Relaxed point defects in Li2GeSe3 (Cmc21)

Each is one defect in a periodic cell, named by the atoms that it adds and removes. Nearby atoms may have rearranged, and its site needn't be the most stable one. Unless it was free, the lattice is the bulk crystal's, which may come from another functional.

Li in place of one Se atom (Ge8Li17Se23, charge +3), loosely relaxed in r2SCAN+rVV10:
48
Lattice="0 -7.0878 6.4812 0 -7.0878 -6.4812 12.2656 0 0" pbc="T T T"
Se 6.132 -4.712 -4.153
Se 8.135 -8.65 -4.076
Se 4.136 -8.649 -4.098
Se 12.259 -8.264 -4.087
Se 1.998 -4.957 -3.852
Ge 0.001 -5.929 -3.843
Se 10.265 -4.96 -3.816
Ge 6.13 -9.6 -3.36
Li 4.164 -6.228 -3.308
Li 8.086 -6.228 -3.298
Li 1.997 -9.779 -3.153
Li 10.264 -9.8 -3.146
Se 6.121 -9.496 -0.922
Se 6.147 -2.438 -0.893
Se 0.006 -13.141 -0.815
Se 4.168 -12.777 -0.801
Se 8.111 -12.762 -0.812
Se 4.078 -5.637 -0.802
Se 8.188 -5.642 -0.799
Se 1.966 -9.168 -0.677
Se 10.306 -9.208 -0.664
Se 1.857 -2.512 -0.619
Se 10.395 -2.5 -0.624
Ge 6.134 -4.781 -0.278
Li 4.035 -1.027 -0.202
Li 8.246 -1.006 -0.17
Ge 6.137 -11.783 -0.116
Ge 12.262 -1.274 -0.052
Li 8.087 -8.05 0.048
Li 2.143 -11.674 0.088
Li 10.14 -11.703 0.119
Li 4.174 -8.03 0.081
Ge 0.002 -8.762 0.318
Li 0.002 -4.306 0.444
Li 3.579 -3.688 0.904
Li 8.666 -3.675 0.905
Se 1.863 -5.108 2.33
Se 10.42 -5.111 2.3
Se 6.136 -4.766 2.257
Se 4.171 -8.486 2.52
Se 8.092 -8.481 2.495
Se 0.004 -8.489 2.675
Ge 6.138 -9.507 3.141
Ge 0.003 -6.1 3.223
Li 4.108 -6.085 3.222
Li 8.172 -6.084 3.21
Li 2.173 -9.63 3.404
Li 10.091 -9.613 3.395

Li in place of one Se atom (Ge8Li17Se23, charge -1), loosely relaxed in r2SCAN+rVV10:
48
Lattice="0 -7.0878 6.4812 0 -7.0878 -6.4812 12.2656 0 0" pbc="T T T"
Se 6.125 -4.764 -4.152
Se 4.144 -8.677 -4.137
Se 8.14 -8.683 -4.14
Se 0 -8.317 -4.091
Se 1.899 -4.999 -4.028
Se 10.358 -5.01 -4.042
Ge 6.14 -9.617 -3.409
Li 3.959 -6.117 -3.33
Li 8.292 -6.115 -3.344
Li 1.909 -9.636 -3.048
Li 10.359 -9.637 -3.035
Ge 12.26 -6.009 -2.925
Se 6.147 -9.552 -0.951
Se 6.135 -2.479 -0.917
Se 4.117 -12.785 -0.771
Se 8.127 -12.822 -0.764
Se 4.109 -5.738 -0.757
Se 8.175 -5.724 -0.764
Se 0.007 -13.191 -0.746
Se 10.41 -9.062 -0.669
Se 1.859 -9.02 -0.691
Se 10.434 -2.562 -0.721
Se 1.89 -2.505 -0.726
Ge 6.139 -4.829 -0.225
Li 3.992 -1.078 -0.205
Li 8.306 -1.122 -0.217
Ge 6.129 -11.855 -0.135
Li 10.294 -11.49 0.039
Li 4.069 -8.196 -0.039
Li 8.217 -8.184 -0.034
Ge 12.253 -7.59 -0.039
Ge 0.016 -1.32 0.039
Li 1.957 -11.44 0.062
Li 12.219 -4.67 0.461
Li 3.281 -3.829 0.862
Li 9.007 -3.84 0.873
Se 6.127 -4.82 2.298
Se 4.171 -8.521 2.472
Se 8.105 -8.53 2.479
Se 0.002 -8.392 2.543
Se 1.838 -4.992 2.563
Se 10.399 -5.005 2.601
Ge 6.135 -9.543 3.105
Li 2.044 -9.754 3.248
Li 10.23 -9.77 3.242
Li 4.032 -6.117 3.225
Li 8.203 -6.13 3.235
Ge -0.001 -6.221 3.347

Li in place of one Se atom (Ge8Li17Se23, charge +2, atomic moments summing to 0.6 μB), relaxed in r2SCAN+rVV10:
48
Lattice="0 -7.0878 6.4812 0 -7.0878 -6.4812 12.2656 0 0" pbc="T T T"
Se 5.799 -4.599 -4.093
Se 12.226 -8.259 -4.028
Se 7.985 -8.374 -3.843
Se 10.45 -4.764 -3.847
Se 4.174 -8.318 -3.732
Li 8.156 -5.817 -3.597
Li 10.126 -9.632 -3.301
Ge 6.073 -9.545 -3.296
Ge 0.039 -5.988 -3.219
Li 2.029 -9.52 -3.109
Li 5.703 -6.668 -2.463
Li 1.879 -11.862 -1.202
Se 7.822 -5.819 -0.961
Se 4.043 -5.595 -0.874
Se 12.014 -13.177 -0.813
Se 6.096 -9.571 -0.833
Se 10.287 -9.349 -0.773
Se 0.061 -6.086 -0.76
Se 6.054 -2.344 -0.807
Se 4.109 -12.873 -0.567
Se 8.085 -12.882 -0.58
Se 1.882 -2.297 -0.607
Se 1.95 -9.47 -0.503
Se 10.199 -2.352 -0.517
Li 4.027 -8.02 -0.17
Li 10.117 -4.868 -0.173
Ge 6.005 -4.658 -0.1
Ge 6.126 -11.832 -0.041
Ge 12.213 -8.375 -0.007
Li 8.163 -8.178 0.017
Ge 12.162 -1.283 0.011
Li 8.119 -1.122 0.139
Li 10.157 -11.646 0.165
Li 1.986 -4.666 0.241
Li 3.977 -1.111 0.248
Li 3.507 -10.764 1.246
Se 4.206 -8.394 2.385
Se 10.167 -4.962 2.402
Se 6.099 -4.714 2.361
Se 8.083 -8.451 2.531
Se 12.138 -8.293 2.454
Se 1.818 -4.96 2.735
Ge 6.129 -9.424 3.224
Ge 12.035 -6.009 3.203
Li 4.08 -6.037 3.341
Li 8.128 -6.054 3.379
Li 10.129 -9.52 3.498
Li 2.086 -8.753 3.551

Li in place of one Ge atom (Ge7Li17Se24, charge -3), relaxed in r2SCAN+rVV10:
48
Lattice="0 -7.0878 6.4812 0 -7.0878 -6.4812 12.2656 0 0" pbc="T T T"
Se 12.264 -8.303 -4.142
Se 6.122 -4.615 -4.099
Se 10.184 -4.879 -3.951
Se 4.163 -8.366 -3.917
Se 8.094 -8.362 -3.915
Se 2.055 -4.853 -3.929
Li 12.256 -5.914 -3.356
Ge 6.13 -9.402 -3.323
Li 4.055 -5.88 -3.266
Li 8.183 -5.879 -3.255
Li 1.94 -9.56 -3.236
Li 10.318 -9.558 -3.239
Se 6.135 -2.425 -0.852
Se 12.263 -13.115 -0.809
Se 6.13 -9.51 -0.844
Se 0.007 -5.994 -0.793
Se 10.305 -2.257 -0.775
Se 1.963 -2.246 -0.773
Se 4.179 -12.841 -0.728
Se 8.072 -12.84 -0.739
Se 1.914 -9.316 -0.714
Se 10.346 -9.31 -0.717
Se 4.169 -5.75 -0.724
Se 8.084 -5.757 -0.719
Ge 6.127 -11.811 -0.073
Ge 6.127 -4.747 -0.079
Ge -0.001 -8.159 -0.034
Li 4.031 -8.19 -0.001
Li 8.228 -8.193 0.004
Li 1.944 -4.656 0.032
Li 10.321 -4.67 0.023
Ge 12.263 -1.275 0.029
Li 4.029 -1.088 0.052
Li 8.246 -1.086 0.051
Li 2.037 -11.68 0.202
Li 10.217 -11.679 0.184
Se 12.261 -8.276 2.447
Se 6.125 -4.626 2.39
Se 4.198 -8.331 2.519
Se 8.07 -8.342 2.523
Se 1.95 -4.923 2.56
Se 10.308 -4.924 2.555
Li 2.088 -9.659 3.203
Li 10.175 -9.684 3.197
Ge 6.131 -9.41 3.15
Ge 12.261 -5.996 3.24
Li 4.101 -5.959 3.279
Li 8.154 -5.96 3.267

Li in place of one Ge atom (Ge7Li17Se24, charge -2, atomic moments summing to 0.6 μB), loosely relaxed in r2SCAN+rVV10:
48
Lattice="0 -7.0878 6.4812 0 -7.0878 -6.4812 12.2656 0 0" pbc="T T T"
Se 0.006 -8.472 -4.168
Se 1.579 -4.76 -4.074
Se 10.646 -4.773 -4.097
Se 6.124 -4.634 -4.052
Se 4.14 -8.354 -3.911
Se 8.108 -8.348 -3.916
Li 1.986 -9.635 -3.252
Li 10.277 -9.615 -3.255
Ge 6.127 -9.361 -3.323
Li 3.787 -5.787 -3.327
Li 8.45 -5.789 -3.306
Li 12.248 -6.302 -3.098
Se 6.133 -2.375 -0.853
Se 0.01 -13.183 -0.829
Se 6.13 -9.496 -0.844
Se 4.166 -5.71 -0.765
Se 1.984 -2.29 -0.78
Se 10.3 -2.295 -0.774
Se 4.167 -12.827 -0.653
Se 8.093 -12.826 -0.663
Se 1.921 -9.249 -0.748
Se 10.329 -9.247 -0.747
Se 12.255 -5.956 -0.676
Se 8.101 -5.702 -0.75
Ge 6.129 -4.688 -0.118
Ge 6.132 -11.791 -0.033
Li 10.297 -11.654 -0.007
Li 1.977 -11.643 0.017
Ge 12.257 -8.162 -0.011
Li 4.038 -8.144 -0.012
Li 8.214 -8.14 -0.007
Ge 0.01 -1.333 0
Li 1.974 -4.658 0.116
Li 10.29 -4.653 0.147
Li 4.02 -1.099 0.064
Li 8.259 -1.098 0.054
Se 6.122 -4.585 2.365
Se 4.183 -8.361 2.507
Se 8.077 -8.369 2.512
Se 12.255 -8.292 2.452
Se 1.98 -4.982 2.6
Se 10.283 -4.973 2.624
Li 2.045 -9.606 3.214
Li 10.205 -9.623 3.222
Ge 6.127 -9.408 3.158
Ge 0 -6.024 3.237
Li 4.129 -5.989 3.337
Li 8.122 -5.989 3.325

Ge in place of one Se atom (Ge9Li16Se23, charge -2), relaxed in r2SCAN+rVV10:
48
Lattice="0 -7.0878 6.4812 0 -7.0878 -6.4812 12.2656 0 0" pbc="T T T"
Se 1.951 -4.87 -4.287
Se 0.026 -8.213 -4.133
Se 8.039 -8.434 -3.98
Se 6.127 -4.677 -4.038
Se 4.164 -8.43 -3.899
Se 10.392 -4.914 -3.899
Ge 6.12 -9.547 -3.314
Li 10.239 -9.53 -3.234
Ge 0.156 -5.895 -3.21
Li 8.271 -6.033 -3.143
Li 3.869 -5.945 -3.14
Li 1.998 -9.468 -3.038
Se 6.134 -2.513 -0.897
Se 1.968 -2.024 -0.858
Se 12.048 -13.063 -0.825
Se 6.128 -9.521 -0.827
Se 2.998 -5.886 -0.756
Ge 0.544 -5.8 -0.757
Se 4.283 -12.946 -0.716
Se 8.143 -12.79 -0.678
Se 10.405 -9.258 -0.747
Se 8.327 -5.76 -0.677
Se 10.294 -2.243 -0.697
Se 1.941 -9.527 -0.587
Li 1.988 -11.952 -0.296
Ge 6.084 -5.046 -0.299
Ge 0.121 -8.152 -0.125
Li 3.918 -8.159 -0.126
Ge 12.233 -1.158 -0.068
Ge 6.156 -11.812 -0.025
Li 8.269 -8.166 -0.013
Li 10.476 -4.611 0.009
Li 8.119 -1.086 -0.024
Li 4.179 -1.137 0.077
Li 10.198 -11.561 0.162
Li 2.206 -4.016 0.578
Se 6.08 -4.679 2.333
Se 4.242 -8.391 2.413
Se 0.009 -8.216 2.414
Se 8.121 -8.426 2.518
Se 10.297 -4.876 2.492
Se 1.935 -4.857 2.879
Li 2.091 -9.602 3.103
Ge 6.153 -9.439 3.192
Ge 12.191 -5.966 3.224
Li 10.259 -9.595 3.287
Li 4.151 -6.041 3.273
Li 8.117 -5.977 3.258

Ge in place of one Se atom (Ge9Li16Se23, charge -1, atomic moments summing to 0.5 μB), relaxed in r2SCAN+rVV10:
48
Lattice="0 -7.0878 6.4812 0 -7.0878 -6.4812 12.2656 0 0" pbc="T T T"
Se 12.257 -8.253 -4.129
Se 1.934 -4.934 -4.07
Se 6.131 -4.677 -4.087
Se 10.327 -4.94 -4.018
Se 4.166 -8.434 -3.935
Se 8.087 -8.435 -3.95
Ge 6.129 -9.468 -3.308
Li 10.252 -9.575 -3.167
Ge 0.013 -5.952 -3.183
Li 4.029 -5.981 -3.216
Li 8.215 -5.995 -3.219
Li 1.993 -9.555 -3.146
Se 6.139 -2.433 -0.856
Se 12.237 -13.066 -0.839
Se 6.132 -9.521 -0.845
Se 10.294 -2.172 -0.776
Se 1.978 -2.133 -0.792
Se 4.199 -12.863 -0.725
Se 8.092 -12.844 -0.72
Se 1.931 -9.322 -0.679
Se 10.332 -9.3 -0.693
Ge 0.1 -5.763 -0.732
Se 8.097 -5.757 -0.71
Se 4.13 -5.716 -0.699
Ge 6.138 -11.819 -0.069
Ge 0.003 -8.116 -0.094
Ge 6.127 -4.732 -0.086
Ge 12.262 -1.179 -0.06
Li 2.023 -11.727 -0.044
Li 10.239 -11.685 0.014
Li 4.048 -8.171 -0.022
Li 8.208 -8.19 0.004
Li 8.179 -1.069 0.038
Li 10.135 -4.48 0.125
Li 4.103 -1.074 0.058
Li 2.175 -4.391 0.215
Se 0 -8.263 2.417
Se 6.126 -4.673 2.385
Se 4.183 -8.446 2.493
Se 8.087 -8.436 2.512
Se 1.956 -4.907 2.632
Se 10.313 -4.916 2.565
Li 2.033 -9.648 3.2
Li 10.233 -9.639 3.213
Ge 6.134 -9.467 3.16
Ge 12.259 -6.005 3.201
Li 4.106 -6.055 3.269
Li 8.161 -6.031 3.267

Ge in place of one Li atom (Ge9Li15Se24, charge +3), loosely relaxed in r2SCAN+rVV10:
48
Lattice="0 -7.0878 6.4812 0 -7.0878 -6.4812 12.2656 0 0" pbc="T T T"
Se 0.004 -8.211 -4.082
Se 6.122 -4.642 -4.096
Se 8.132 -8.438 -3.953
Se 2.011 -4.87 -3.973
Se 4.211 -8.389 -3.933
Se 10.324 -4.89 -3.949
Ge 0.042 -5.866 -3.436
Ge 6.17 -9.402 -3.26
Li 4.118 -6.001 -3.287
Li 8.128 -6.024 -3.316
Li 10.229 -9.569 -3.197
Li 2.086 -9.454 -3.247
Se 4.192 -12.801 -0.755
Se 6.149 -9.467 -0.821
Se 2.009 -9.311 -0.769
Se 0.041 -5.932 -0.786
Se 7.782 -5.839 -0.805
Se 6.105 -2.353 -0.838
Se 8.12 -12.764 -0.687
Se 10.327 -9.143 -0.732
Se 4.021 -5.688 -0.678
Se 10.25 -2.266 -0.734
Se 1.958 -2.415 -0.644
Ge 6.145 -11.759 -0.071
Li 2.138 -11.673 0.043
Li 10.31 -11.65 -0.025
Ge 0.078 -8.353 -0.026
Li 9.988 -4.694 0.013
Ge 6.096 -4.547 0.04
Ge 12.154 -1.265 -0.019
Li 8.153 -0.991 0.049
Li 4.099 -8.229 0.094
Li 8.134 -8.162 0.14
Ge 1.98 -4.703 0.092
Li 4.174 -0.992 0.09
Se 0.073 -8.303 2.414
Se 6.146 -4.62 2.432
Se 1.957 -4.896 2.479
Se 10.311 -4.907 2.524
Se 4.166 -8.412 2.561
Se 8.09 -8.403 2.593
Ge 12.171 -6.052 3.149
Li 10.206 -9.564 3.231
Ge 6.135 -9.457 3.166
Li 2.128 -9.604 3.26
Li 4.235 -6.051 3.278
Li 8.149 -6.024 3.328
Se 0.201 -6.107 5.573

Ge in place of one Li atom (Ge9Li15Se24, charge +1), loosely relaxed in r2SCAN+rVV10:
48
Lattice="0 -7.0878 6.4812 0 -7.0878 -6.4812 12.2656 0 0" pbc="T T T"
Se 0.068 -8.232 -4.11
Se 10.313 -4.929 -4.08
Se 6.151 -4.64 -4.08
Se 8.121 -8.407 -3.966
Se 4.194 -8.428 -3.885
Se 1.91 -4.855 -3.577
Ge 6.18 -9.435 -3.278
Ge 12.164 -5.99 -3.257
Li 2.082 -9.632 -3.213
Li 4.154 -6.019 -3.238
Li 8.188 -5.994 -3.21
Li 10.242 -9.514 -3.142
Se 0.194 -13.029 -0.902
Se 11.792 -6.205 -0.861
Se 6.174 -9.476 -0.83
Se 6.159 -2.387 -0.845
Se 10.464 -2.208 -0.763
Se 8.001 -12.906 -0.738
Se 4.114 -12.712 -0.678
Se 1.852 -9.38 -0.71
Se 4.28 -5.755 -0.72
Se 8.119 -5.702 -0.702
Se 2.186 -1.984 -0.719
Se 10.167 -9.505 -0.635
Ge 1.934 -4.617 -0.443
Li 10.249 -11.929 -0.113
Ge 6.13 -11.763 -0.055
Ge 12.115 -8.446 -0.058
Ge 0.104 -1.119 -0.082
Li 4.032 -8.238 -0.009
Ge 6.207 -4.636 -0.013
Li 8.257 -1.125 0.013
Li 8.185 -8.119 0.069
Li 10.127 -4.497 0.186
Li 4.309 -0.889 0.156
Li 2.088 -11.647 0.359
Se 1.94 -4.906 2.273
Se 12.195 -8.245 2.395
Se 6.137 -4.643 2.421
Se 4.198 -8.388 2.498
Se 8.104 -8.416 2.557
Se 10.301 -4.851 2.628
Ge 0.001 -5.937 3.087
Li 10.192 -9.639 3.239
Ge 6.139 -9.437 3.166
Li 2.037 -9.424 3.255
Li 4.081 -5.983 3.291
Li 8.149 -6.021 3.265

Ge in place of one Li atom (Ge9Li15Se24, charge +2, atomic moments summing to 0.7 μB), loosely relaxed in r2SCAN+rVV10:
48
Lattice="0 -7.0878 6.4812 0 -7.0878 -6.4812 12.2656 0 0" pbc="T T T"
Se 0.041 -8.224 -4.094
Se 6.121 -4.65 -4.094
Se 8.108 -8.413 -3.969
Se 10.315 -4.904 -4.037
Se 4.201 -8.415 -3.918
Se 1.959 -4.873 -3.814
Ge 12.237 -5.915 -3.355
Ge 6.171 -9.425 -3.278
Li 4.13 -6.019 -3.252
Li 8.156 -5.994 -3.259
Li 2.088 -9.524 -3.208
Li 10.229 -9.514 -3.188
Se 0.186 -13.115 -0.914
Se 12.04 -6.048 -0.854
Se 6.149 -9.485 -0.837
Se 6.115 -2.372 -0.846
Se 8.052 -12.851 -0.729
Se 4.155 -12.772 -0.718
Se 1.921 -9.302 -0.727
Se 10.245 -9.327 -0.688
Se 8.003 -5.751 -0.746
Se 4.201 -5.737 -0.678
Se 2.049 -2.23 -0.662
Se 10.357 -2.237 -0.744
Ge 6.137 -11.778 -0.072
Li 10.281 -11.795 -0.102
Ge 1.995 -4.694 -0.057
Ge 12.211 -8.368 -0.049
Ge 6.182 -4.588 0.011
Ge 12.253 -1.191 -0.038
Li 8.187 -1.066 0.02
Li 4.076 -8.242 0.057
Li 8.14 -8.138 0.087
Li 10.073 -4.577 0.125
Li 4.215 -0.962 0.107
Li 2.115 -11.64 0.184
Se 12.264 -8.26 2.4
Se 1.983 -4.888 2.434
Se 6.151 -4.635 2.415
Se 4.171 -8.41 2.542
Se 8.078 -8.414 2.557
Se 10.326 -4.865 2.582
Ge 12.229 -5.99 3.123
Li 10.183 -9.605 3.24
Ge 6.128 -9.458 3.161
Li 2.062 -9.528 3.257
Li 4.19 -6.029 3.294
Li 8.154 -6.024 3.281
